Relaxed structures from a DFT study of the gas-phase protolysis Mo(N(CH3)2)4 + CH3OH → Mo(N(CH3)2)3(CH3O) + HN(CH3)2

They can include metastable forms and fragments. Learned potentials proposed many of the starting structures.

A free molecule (7 C, 21 H, 1 Mo, 3 N and 1 O atoms, singlet), relaxed in ωB97X-D3(BJ):
33
pbc="F F F"
Mo 0.197 0.271 -0.35
C -1.941 0.79 -2.245
H -1.403 1.749 -2.155
H -2.966 0.929 -1.848
H -2.024 0.563 -3.324
N -1.217 -0.254 -1.54
C -1.902 -1.532 -1.55
H -2.021 -1.913 -2.583
H -2.914 -1.462 -1.104
H -1.325 -2.273 -0.977
C -1.121 -0.081 2.349
H -0.71 -1.09 2.205
H -0.814 0.277 3.351
H -2.226 -0.158 2.352
N -0.649 0.808 1.302
C -1.229 2.136 1.41
H -0.888 2.769 0.573
H -0.92 2.637 2.348
H -2.337 2.113 1.395
C 1.95 -1.424 1.363
H 3.046 -1.379 1.209
H 1.726 -2.397 1.842
H 1.668 -0.623 2.062
N 1.227 -1.274 0.109
C 1.638 -2.263 -0.876
H 1.096 -2.101 -1.82
H 1.422 -3.291 -0.526
H 2.723 -2.204 -1.087
C 2.413 2.154 -0.347
H 3.352 1.574 -0.288
H 2.056 2.343 0.685
H 2.641 3.13 -0.81
O 1.451 1.473 -1.123

A free molecule (7 C, 21 H, 1 Mo, 3 N and 1 O atoms, triplet), relaxed in ωB97X-D3(BJ):
33
pbc="F F F"
Mo 0.284 0.026 -0.162
C 0.485 -1.138 2.554
H -0.529 -1.432 2.234
H 0.378 -0.425 3.397
H 0.989 -2.043 2.945
N 1.214 -0.564 1.444
C 2.573 -0.179 1.771
H 3.146 -1.043 2.158
H 2.605 0.613 2.548
H 3.083 0.192 0.871
C -0.434 -2.426 -1.649
H 0.571 -2.207 -2.038
H -1.088 -2.673 -2.506
H -0.363 -3.33 -1.011
N -0.952 -1.282 -0.915
C -2.26 -1.539 -0.34
H -2.997 -1.781 -1.128
H -2.242 -2.391 0.37
H -2.62 -0.65 0.2
C -1.796 2.11 -0.73
H -2.036 1.349 -1.489
H -1.431 3.016 -1.253
H -2.737 2.382 -0.213
N -0.816 1.593 0.207
C -0.461 2.552 1.239
H -1.349 2.838 1.835
H 0.281 2.117 1.926
H -0.034 3.481 0.813
C 1.699 0.579 -2.655
H 1.386 -0.243 -3.327
H 2.669 0.963 -3.016
H 0.957 1.397 -2.755
O 1.825 0.138 -1.325

The products' complex (9 C, 28 H, 1 Mo, 4 N and 1 O atoms, singlet), relaxed in ωB97X-D3(BJ):
43
pbc="F F F"
Mo 0.041 0.288 0.148
C -0.665 0.052 3.078
H -0.053 0.208 3.988
H -0.604 -1.009 2.799
H -1.717 0.269 3.353
N -0.222 0.89 1.978
C -0.392 2.297 2.298
H -0.126 2.924 1.433
H -1.437 2.534 2.581
H 0.252 2.605 3.145
C -2.509 1.463 -0.499
H -3.193 1.648 0.353
H -1.781 2.294 -0.528
H -3.107 1.525 -1.431
N -1.819 0.197 -0.386
C -2.69 -0.946 -0.251
H -2.093 -1.86 -0.113
H -3.375 -0.849 0.616
H -3.32 -1.086 -1.153
C 1.784 -0.611 -2.669
H 2.526 -0.188 -1.979
H 2.055 -0.335 -3.705
H 1.812 -1.706 -2.593
N 0.455 -0.121 -2.295
C -0.597 -0.663 -3.151
H -0.695 -1.747 -2.979
H -0.389 -0.508 -4.227
H -1.554 -0.193 -2.892
C 1.757 -1.61 1.674
H 1.403 -2.428 2.333
H 1.829 -0.692 2.271
H 2.776 -1.882 1.335
N 0.866 -1.412 0.538
C 0.803 -2.611 -0.274
H 0.139 -2.455 -1.133
H 0.398 -3.456 0.318
H 1.799 -2.926 -0.644
C 2.257 2.26 0.241
H 2.083 3.352 0.21
H 2.216 1.941 1.299
H 3.283 2.074 -0.129
O 1.323 1.583 -0.566
H 0.481 0.889 -2.391
